Relaxed structures: Pm-3m LaMg(110) on Im-3m Ta(110)

2 cells of LaMg(110) on 6 of Ta(110), with [1-10] along [1-1-1]; the film is strained by +1.8% and +1.8% in the plane and −0.8% along its normal. The learned potential PET-MAD placed the film on the substrate, for up to three pairs of terminations. DFT then relaxed up to 6 Å on each side of the interface, with the rest of the substrate held and the rest of the film rigid, and the same atoms of each slab alone.

The interface (10 La, 10 Mg and 30 Ta atoms), relaxed in r2SCAN+rVV10:
50
Lattice="-5.7054 0 0 0 -8.0687 0 0 0 35.84" pbc="T T F"
Ta -3.803 -5.382 6.502
Ta -0.95 -5.382 6.502
Ta -4.754 -2.692 6.502
Ta -1.901 -2.692 6.502
Ta -5.705 -0.003 6.502
Ta -2.852 -0.003 6.502
Ta -4.754 -6.725 8.707
Ta -1.901 -6.725 8.707
Ta -2.852 -4.035 8.707
Ta 0 -4.035 8.707
Ta -3.803 -1.346 8.707
Ta -0.951 -1.346 8.707
Ta -3.804 -5.379 11.072
Ta -0.951 -5.379 11.072
Ta -4.755 -2.69 11.072
Ta -1.902 -2.69 11.072
Ta -2.853 0 11.072
Ta 0 0 11.072
Ta -4.739 -6.731 13.421
Ta -1.907 -6.731 13.369
Ta -5.7 -4.028 13.369
Ta -2.868 -4.029 13.423
Ta -3.805 -1.346 13.38
Ta -0.952 -1.345 13.387
Ta -0.954 -5.377 15.509
Ta -4.796 -2.672 15.639
Ta -2.807 -0.025 15.637
Ta -5.675 -8.036 15.672
Ta -1.93 -2.72 15.671
Ta -3.807 -5.387 15.769
Mg -3.854 -7.26 18.304
Mg -3.69 -3.538 18.295
La -0.921 -5.402 18.398
La -0.914 -1.364 18.378
Mg -0.884 -7.419 21.201
La -3.752 -5.402 21.181
Mg -0.908 -3.384 21.201
La -3.748 -1.365 21.16
Mg -3.757 -7.419 23.973
La -0.904 -5.401 23.973
Mg -3.757 -3.384 23.973
La -0.904 -1.367 23.973
La -3.752 -5.401 26.734
La -3.752 -1.367 26.734
Mg -0.898 -7.419 26.76
Mg -0.898 -3.385 26.76
Mg -3.752 -7.421 29.422
La -0.899 -5.405 29.409
Mg -3.752 -3.387 29.422
La -0.899 -1.37 29.409

The strained slab of Pm-3m LaMg(110) alone (10 La and 10 Mg atoms), relaxed in r2SCAN+rVV10:
20
Lattice="-5.7054 0 0 0 -8.0687 0 0 0 24" pbc="T T F"
Mg -3.752 -7.416 6.436
Mg -3.752 -3.384 6.435
La -0.899 -5.401 6.596
La -0.899 -1.366 6.598
La -3.753 -5.4 9.198
La -3.753 -1.366 9.197
Mg -0.901 -7.416 9.265
Mg -0.901 -3.384 9.266
Mg -3.751 -7.416 12.005
La -0.898 -5.399 12.005
Mg -3.751 -3.382 12.005
La -0.898 -1.365 12.005
Mg -0.892 -7.417 14.791
La -3.747 -5.399 14.766
Mg -0.892 -3.383 14.791
La -3.747 -1.365 14.766
La -0.893 -5.402 17.441
La -0.893 -1.368 17.441
Mg -3.746 -7.419 17.454
Mg -3.746 -3.384 17.454
